SrCuAlN (P4/nmm)

This crystal was derived from SrCuGaN (P4/nmm; itself a constructed crystal) by replacing Ga by Al.

Our DFT code relaxed the cell in r2SCAN, with our DFT code's soft PAW datasets, plane waves to 500 eV, Gaussian smearing of 0.1 eV. A copy was also relaxed with the hybrid HSE06 (our DFT code), PBEsol (VASP) and the machine-learned potential PET-MAD-S 1.6.

Computing times, on virtual CPUs of a shared AMD EPYC server
Method | k-points | One run
r2SCAN (our DFT code) | 10×10×4 | 73 s on 1 CPU
r2SCAN (VASP) | 10×10×4 | not given
PBEsol (VASP) | 10×10×4 | not given
mBEEF (VASP) | 10×10×4 | not given
TPSS (VASP) | 10×10×4 | not given
HSE06 (our DFT code) | 10×10×4 | 64 s on 6 CPUs
HSE12s (our DFT code) | 10×10×4 | 77 s on 6 CPUs
PET-MAD-S 1.6 | n/a | under 1 s on 1 CPU
One run is the wall time to compute the 8-atom cell from scratch, at fixed geometry with those k-points, plus any analysis of its bands, orbitals and charges, which differs between methods.

HSE06 tends to make a metal's bands too wide and its moments too large, so a GGA is often nearer to measurement. The density of states is a broadened average over interpolated bands, and can be 20% or more from the value at the Fermi level itself.

The crystal is tetragonal (P4/nmm). Its primitive cell in POSCAR format:
SrCuAlN
1.0
3.7694 0 0
0 3.7694 0
0 0 9.6928
N Cu Al Sr
2 2 2 2
Direct
0.5 0 0.6449
0 0.5 0.3551
0 0 0
0.5 0.5 0
0.5 0 0.829
0 0.5 0.171
0.5 0 0.373
0 0.5 0.627

Formation energy (eV/atom): r2SCAN gives −0.592, HSE06 gives −0.473, PBEsol gives −0.540, PET-MAD-S 1.6 gives −0.610
Volume per atom (Å³): r2SCAN gives 17.21, HSE06 gives 17.39, PBEsol gives 16.91, PET-MAD-S 1.6 gives 17.23
Bulk modulus (GPa): PET-MAD-S 1.6 gives 81
Density of states within 0.4 eV of E_F (states/eV per atom): r2SCAN gives 0.29, HSE06 gives 0.23, PBEsol gives 0.30

It has no band gap in r2SCAN. It has none in HSE06 or HSE12s either. With 13×13×5 k-points in place of 10×10×4, r2SCAN gives a density of states within 0.4 eV of E_F of 0.26 states/eV per atom.

At 0 K, PET-MAD-S 1.6 finds no imaginary vibration in a supercell of 32 atoms.